Relaxed structures: F-43m InSb(110) on C2/m In2Si2O7(010)

3 cells of InSb(110) on 3 of In2Si2O7(010), with [1-10] along [001]; the film is strained by +2.1% and −0.9% in the plane and −0.1% along its normal. The learned potential PET-MAD placed the film on the substrate, for up to three pairs of terminations. DFT then relaxed up to 6 Å on each side of the interface, with the rest of the substrate held and the rest of the film rigid, and the same atoms of each slab alone.

The interface (60 In, 105 O, 30 Sb and 30 Si atoms), relaxed in r2SCAN+rVV10:
225
Lattice="4.7041 0 0 0.2985 19.4374 0 0 0 56" pbc="T T F"
O 0.711 1.803 6.593
O 2.521 4.679 6.59
O 3.947 8.283 6.593
O 1.053 11.158 6.59
O 2.478 14.762 6.593
O 4.288 17.637 6.59
In 3.967 3.241 6.702
In 2.499 9.721 6.702
In 1.03 16.2 6.702
O 2.352 0.001 7.694
O 0.883 6.48 7.694
O 4.119 12.959 7.694
Si 1.556 1.402 7.941
Si 1.678 5.078 7.941
Si 4.792 7.881 7.941
Si 0.209 11.557 7.941
Si 3.323 14.36 7.941
Si 3.445 18.036 7.941
O 2.788 2.439 8.217
O 0.444 4.042 8.217
O 1.32 8.919 8.217
O 3.68 10.521 8.217
O 4.555 15.398 8.217
O 2.211 17 8.217
O 0.632 1.422 9.296
O 2.6 5.057 9.297
O 3.868 7.901 9.296
O 1.132 11.536 9.297
O 2.399 14.38 9.296
O 4.367 18.015 9.297
In 3.968 3.241 9.792
In 2.5 9.72 9.792
In 1.031 16.199 9.792
In 4.703 0.001 10.708
In 3.235 6.48 10.708
In 1.766 12.959 10.708
O 3.3 1.713 11.062
O 4.637 4.766 11.063
O 1.831 8.192 11.062
O 3.169 11.245 11.063
O 0.363 14.671 11.062
O 1.7 17.724 11.063
O 1.169 0.712 12.391
Si 2.363 1.811 12.391
O 1.618 3.24 12.391
Si 0.873 4.668 12.391
O 2.067 5.768 12.391
O 4.404 7.191 12.391
Si 0.894 8.29 12.391
O 0.149 9.719 12.391
Si 4.108 11.147 12.391
O 0.599 12.247 12.391
O 2.936 13.67 12.391
Si 4.13 14.769 12.391
O 3.385 16.198 12.391
Si 2.64 17.626 12.391
O 3.834 18.726 12.391
O 3.285 1.716 13.737
O 4.655 4.764 13.737
O 1.817 8.195 13.737
O 3.186 11.243 13.737
O 0.348 14.674 13.737
O 1.718 17.722 13.737
In 0 0 14.051
In 3.236 6.479 14.051
In 1.767 12.958 14.051
In 3.97 3.24 15.041
In 2.501 9.719 15.041
In 1.033 16.198 15.041
O 0.685 1.524 15.355
O 2.551 4.955 15.355
O 3.92 8.003 15.355
O 1.082 11.434 15.355
O 2.452 14.482 15.355
O 4.318 17.913 15.355
O 2.352 0 16.701
Si 1.607 1.429 16.701
O 2.801 2.528 16.701
O 0.434 3.951 16.701
Si 1.629 5.051 16.701
O 0.884 6.479 16.701
Si 0.138 7.908 16.701
O 1.333 9.007 16.701
O 3.67 10.43 16.701
Si 4.864 11.53 16.701
O 4.119 12.958 16.701
Si 3.374 14.387 16.701
O 4.568 15.486 16.701
O 2.201 16.91 16.701
Si 3.396 18.009 16.701
O 0.685 1.524 18.047
O 2.551 4.955 18.047
O 3.92 8.003 18.047
O 1.082 11.434 18.047
O 2.452 14.482 18.047
O 4.318 17.913 18.047
In 3.97 3.24 18.361
In 2.501 9.719 18.361
In 1.033 16.198 18.361
In 0 0 19.351
In 3.236 6.479 19.351
In 1.767 12.958 19.351
O 3.285 1.716 19.665
O 4.655 4.764 19.665
O 1.817 8.195 19.665
O 3.186 11.243 19.665
O 0.348 14.674 19.665
O 1.718 17.722 19.665
O 1.169 0.712 21.011
Si 2.363 1.811 21.011
O 1.618 3.24 21.011
Si 0.873 4.668 21.011
O 2.067 5.768 21.011
O 4.404 7.191 21.011
Si 0.894 8.29 21.011
O 0.149 9.719 21.011
Si 4.108 11.147 21.011
O 0.599 12.247 21.011
O 2.936 13.67 21.011
Si 4.13 14.769 21.011
O 3.385 16.198 21.011
Si 2.64 17.626 21.011
O 3.834 18.726 21.011
O 4.647 4.758 22.345
O 3.269 1.695 22.36
O 1.811 8.188 22.361
O 3.185 11.232 22.351
O 0.336 14.66 22.364
O 1.701 17.7 22.352
In 3.258 6.487 22.666
In 1.791 12.952 22.663
In 0.312 19.427 22.675
In 3.922 3.226 23.638
In 2.479 9.701 23.67
In 0.964 16.172 23.673
O 2.517 4.912 23.857
O 1.074 11.402 23.889
O 4.271 17.884 23.941
O 0.63 1.549 23.985
O 3.891 8.013 24.018
O 2.395 14.448 24.047
O 0.465 3.93 25.225
Si 1.631 5.063 25.213
O 0.829 6.452 25.216
O 3.75 10.407 25.246
O 2.525 19.422 25.204
Si 1.528 1.429 25.349
Si 0.217 11.538 25.267
O 4.111 12.933 25.326
O 2.146 16.897 25.278
Si 3.319 18.026 25.261
O 2.781 2.482 25.407
Si 4.807 7.881 25.377
O 1.351 8.946 25.439
Si 3.304 14.33 25.406
O 4.5 15.454 25.42
O 2.634 5.04 26.486
O 1.249 11.476 26.52
O 4.204 17.998 26.618
O 0.592 1.48 26.705
O 3.874 7.906 26.739
O 2.368 14.399 26.759
In 4.043 3.352 26.917
In 2.67 9.792 26.947
In 1.017 16.263 26.965
In 4.388 0.042 28.099
In 2.985 6.4 28.142
In 1.601 12.899 28.178
Sb 0.482 4.892 28.932
Sb 3.896 11.39 28.953
Sb 1.684 17.609 29.28
Sb 2.731 1.357 30.534
Sb 2.335 7.936 30.607
Sb 2.29 14.397 30.712
In 4.676 9.507 30.907
In 4.635 16.026 30.872
In 0.331 2.951 30.953
Sb 0.088 4.77 33.082
In 2.452 6.37 33.081
Sb 0.188 11.249 33.082
In 2.551 12.849 33.081
Sb 0.287 17.728 33.082
In 2.651 19.328 33.081
Sb 2.39 1.53 35.387
In 0.05 3.13 35.386
Sb 2.49 8.009 35.387
In 0.149 9.61 35.386
Sb 2.589 14.489 35.387
In 0.249 16.089 35.386
Sb 0.088 4.77 37.692
In 2.452 6.37 37.691
Sb 0.188 11.249 37.692
In 2.551 12.849 37.691
Sb 0.287 17.728 37.692
In 2.651 19.328 37.691
Sb 2.39 1.53 39.997
In 0.05 3.13 39.996
Sb 2.49 8.009 39.997
In 0.149 9.61 39.996
Sb 2.589 14.489 39.997
In 0.249 16.089 39.996
Sb 0.088 4.77 42.302
In 2.452 6.37 42.302
Sb 0.188 11.249 42.302
In 2.551 12.849 42.302
Sb 0.287 17.728 42.302
In 2.651 19.328 42.302
Sb 2.39 1.53 44.607
In 0.05 3.13 44.607
Sb 2.49 8.009 44.607
In 0.149 9.61 44.607
Sb 2.589 14.489 44.607
In 0.249 16.089 44.607
Sb 0.095 4.818 46.881
Sb 0.194 11.297 46.881
Sb 0.293 17.776 46.881
In 2.458 6.421 46.969
In 2.558 12.9 46.969
In 2.657 19.379 46.969
In 4.743 2.658 48.656
In 4.842 9.137 48.656
In 4.942 15.616 48.656
Sb 2.388 1.324 49.464
Sb 2.488 7.803 49.464
Sb 2.587 14.282 49.464

The strained slab of F-43m InSb(110) alone (30 In and 30 Sb atoms), relaxed in r2SCAN+rVV10:
60
Lattice="4.7041 0 0 0.2985 19.4374 0 0 0 34.56" pbc="T T F"
Sb 0.12 4.476 6.661
Sb 0.221 10.958 6.662
Sb 0.319 17.437 6.66
In 2.475 5.811 7.471
In 2.575 12.293 7.47
In 2.673 18.772 7.469
Sb 2.43 1.496 9.243
In 0.089 3.097 9.156
Sb 2.53 7.974 9.245
In 0.189 9.577 9.155
Sb 2.631 14.454 9.245
In 0.29 16.058 9.155
Sb 0.122 4.687 11.517
In 2.485 6.287 11.517
Sb 0.221 11.166 11.517
In 2.585 12.766 11.517
Sb 0.321 17.645 11.517
In 2.684 19.246 11.517
Sb 2.424 1.448 13.822
In 0.083 3.048 13.822
Sb 2.523 7.927 13.822
In 0.183 9.527 13.822
Sb 2.623 14.406 13.822
In 0.282 16.006 13.822
Sb 0.122 4.687 16.127
In 2.485 6.287 16.127
Sb 0.221 11.166 16.127
In 2.585 12.766 16.127
Sb 0.321 17.645 16.127
In 2.684 19.246 16.127
Sb 2.424 1.448 18.432
In 0.083 3.048 18.432
Sb 2.523 7.927 18.432
In 0.183 9.527 18.432
Sb 2.623 14.406 18.432
In 0.282 16.006 18.432
Sb 0.122 4.687 20.737
In 2.485 6.287 20.737
Sb 0.221 11.166 20.737
In 2.585 12.766 20.737
Sb 0.321 17.645 20.737
In 2.684 19.246 20.737
Sb 2.424 1.448 23.043
In 0.083 3.048 23.042
Sb 2.523 7.927 23.043
In 0.183 9.527 23.042
Sb 2.623 14.406 23.043
In 0.282 16.006 23.042
Sb 0.128 4.735 25.316
Sb 0.228 11.214 25.316
Sb 0.327 17.693 25.316
In 2.492 6.338 25.404
In 2.591 12.817 25.404
In 2.691 19.296 25.404
In 0.072 2.575 27.091
In 0.172 9.055 27.091
In 0.271 15.534 27.091
Sb 2.422 1.241 27.899
Sb 2.521 7.72 27.899
Sb 2.621 14.2 27.899
